Relaxed surfaces of NaRhS2 (P-3m1)

Miller indices refer to the conventional cell with roughly a = 3.6 Å, c = 6.3 Å. A slab's termination, or an adsorbate's site, needn't be the most stable one. Unless it was free, the lattice is the bulk crystal's, which may come from another functional.

A (0001) slab (4 Na, 4 Rh and 8 S atoms), relaxed in r2SCAN:
16
Lattice="3.6001 0 0 0 6.2355 0 0 0 27.4921" pbc="T T F"
Na 0 6.227 7.713
S 0 2.087 9.368
S 1.8 5.194 9.389
Rh 0 0.018 10.599
Rh 1.8 3.106 10.554
S 1.8 1.057 11.775
S 0 4.142 11.785
Na 1.8 3.126 13.743
Na 0 6.227 13.749
S 0 2.061 15.717
S 1.8 5.211 15.707
Rh 0 0.012 16.938
Rh 1.8 3.1 16.893
S 1.8 1.03 18.124
S 0 4.16 18.103
Na 1.8 3.127 19.779

A (0001) slab (2 Na, 2 Rh and 4 S atoms), relaxed in r2SCAN with the first 3 atoms held:
8
Lattice="3.6001 0 0 -1.8 3.1178 0 0 0 25.5257" pbc="T T F"
Rh 0 0 10.578
S 1.8 1.039 11.78
Na 0 0 13.746
Na 0 0 7.495
S 0 2.079 9.359
S 0 2.079 15.631
Rh 0 0 16.907
S 1.8 1.039 18.016

A (10-12) slab (7 Na, 7 Rh and 14 S atoms), relaxed in r2SCAN:
28
Lattice="3.6001 0 0 0 8.8897 0 0 0 28.3571" pbc="T T F"
S 1.8 0.69 7.402
Na 1.8 6.701 7.541
Rh 0 2.259 7.638
S 1.8 3.827 7.683
S 0 7.383 9.624
Rh 1.8 0.098 9.747
Na 0 4.524 9.717
S 0 1.625 9.805
S 1.8 5.189 11.858
Na 1.8 2.348 11.952
Rh 0 6.771 11.956
S 1.8 8.36 12.075
S 0 3.002 14.077
Na 0 0.142 14.179
Rh 1.8 4.587 14.179
S 0 6.172 14.28
S 1.8 0.814 16.282
Rh 0 2.403 16.401
Na 1.8 6.826 16.405
S 1.8 3.985 16.5
Rh 1.8 0.186 18.61
Na 0 4.65 18.64
S 0 7.549 18.552
S 0 1.791 18.734
S 1.8 5.347 20.674
Rh 0 6.915 20.719
Na 1.8 2.473 20.816
S 1.8 8.484 20.955

A (10-10) slab (5 Na, 5 Rh and 10 S atoms), relaxed in r2SCAN:
20
Lattice="3.6001 0 0 0 6.336 0 0 0 29.3696" pbc="T T F"
S 0 4.454 7.567
Na 1.8 0.113 8.211
Rh 1.8 3.339 8.547
S 0 1.97 9.443
S 1.8 4.335 10.575
Na 0 0.03 11.479
Rh 0 3.176 11.57
S 1.8 1.946 12.615
S 0 4.364 13.641
Na 1.8 0 14.685
Rh 1.8 3.168 14.685
S 0 1.973 15.729
S 1.8 4.39 16.755
Rh 0 3.16 17.8
Na 0 6.306 17.89
S 1.8 2.001 18.795
S 0 4.366 19.927
Rh 1.8 2.997 20.823
Na 1.8 6.223 21.159
S 0 1.882 21.803

A (10-11) slab (12 Na, 12 Rh and 24 S atoms), relaxed in r2SCAN:
48
Lattice="7.2002 0 0 1.8 7.0616 0 0 0 31.6046" pbc="T T F"
Na 1.807 6.94 7.594
S 5.395 4.331 8.496
S 1.803 4.361 8.497
Rh 3.61 2.879 8.922
Rh 7.187 2.898 8.937
S 1.798 1.307 9.175
S 5.401 1.327 9.184
Na 3.657 5.733 10.124
Na 7.142 5.734 10.127
S 7.199 2.948 11.198
S 3.601 2.956 11.185
Rh 1.796 1.478 11.607
Rh 5.403 1.476 11.614
S 1.8 6.987 12.014
S 5.4 6.987 12.021
Na 1.802 4.338 12.965
Na 5.398 4.332 12.979
S 1.801 1.635 14.004
S 5.4 1.633 14.008
Rh 3.6 0.095 14.407
Rh 7.201 0.096 14.404
S 3.599 5.617 14.797
S 7.201 5.617 14.796
Na 3.597 2.932 15.803
Na 7.203 2.932 15.801
S 3.6 0.247 16.808
S 7.201 0.247 16.807
Rh 3.6 5.768 17.201
Rh 7.201 5.768 17.198
S 1.8 4.229 17.6
S 5.401 4.23 17.597
Na 1.798 1.526 18.64
Na 5.402 1.532 18.625
S 3.6 5.939 19.591
S 7.201 5.939 19.584
Rh 1.804 4.386 19.997
Rh 5.397 4.388 19.991
S 3.601 2.916 20.407
S 7.2 2.908 20.419
Na 3.659 0.13 21.477
Na 7.143 0.131 21.481
S 5.399 4.537 22.42
S 1.802 4.557 22.43
Rh 3.613 2.966 22.667
Rh 7.19 2.985 22.682
S 1.797 1.503 23.107
S 5.405 1.533 23.109
Na 3.593 5.985 24.01

A (10-13) slab (14 Na, 14 Rh and 28 S atoms), relaxed in r2SCAN:
56
Lattice="7.2002 0 0 1.8 11.2973 0 0 0 27.0601" pbc="T T F"
Na 7.199 0.399 7.417
S 3.6 2.918 7.89
S 7.201 2.962 7.889
Rh 1.813 4.393 8.45
Rh 5.388 4.392 8.449
S 3.601 5.911 8.807
S 7.2 5.938 8.797
Na 3.626 8.626 9.271
Na 7.173 8.636 9.268
S 1.793 0.212 9.569
S 5.407 0.214 9.569
Rh 3.6 1.775 10.004
Rh 7.2 1.793 10.039
S 1.814 3.265 10.409
S 5.386 3.265 10.408
Na 1.795 6.127 10.931
Na 5.406 6.121 10.935
S 1.8 8.961 11.364
S 5.4 8.962 11.371
Rh 3.596 10.491 11.762
Rh 7.204 10.49 11.762
S 3.6 0.722 12.183
S 7.2 0.722 12.185
Na 3.604 3.562 12.657
Na 7.197 3.566 12.658
S 3.6 6.37 13.137
S 7.201 6.37 13.138
Rh 1.8 7.912 13.53
Rh 5.4 7.912 13.53
S 3.6 9.453 13.922
S 7.201 9.453 13.923
Na 1.804 0.959 14.402
Na 5.397 0.964 14.404
S 1.8 3.804 14.875
S 5.4 3.804 14.877
Rh 3.596 5.333 15.298
Rh 7.205 5.332 15.298
S 1.8 6.862 15.696
S 5.401 6.861 15.689
Na 1.805 9.697 16.129
Na 5.395 9.702 16.125
S 3.614 1.261 16.652
S 7.186 1.261 16.651
Rh 1.8 2.732 17.021
Rh 5.4 2.751 17.056
S 3.593 4.312 17.491
S 7.207 4.313 17.491
Na 3.627 7.187 17.792
Na 7.175 7.197 17.789
S 3.6 9.885 18.263
S 7.2 9.912 18.253
Rh 3.613 0.134 18.611
Rh 7.187 0.133 18.61
S 1.799 1.563 19.171
S 5.4 1.608 19.17
Na 1.801 4.126 19.643
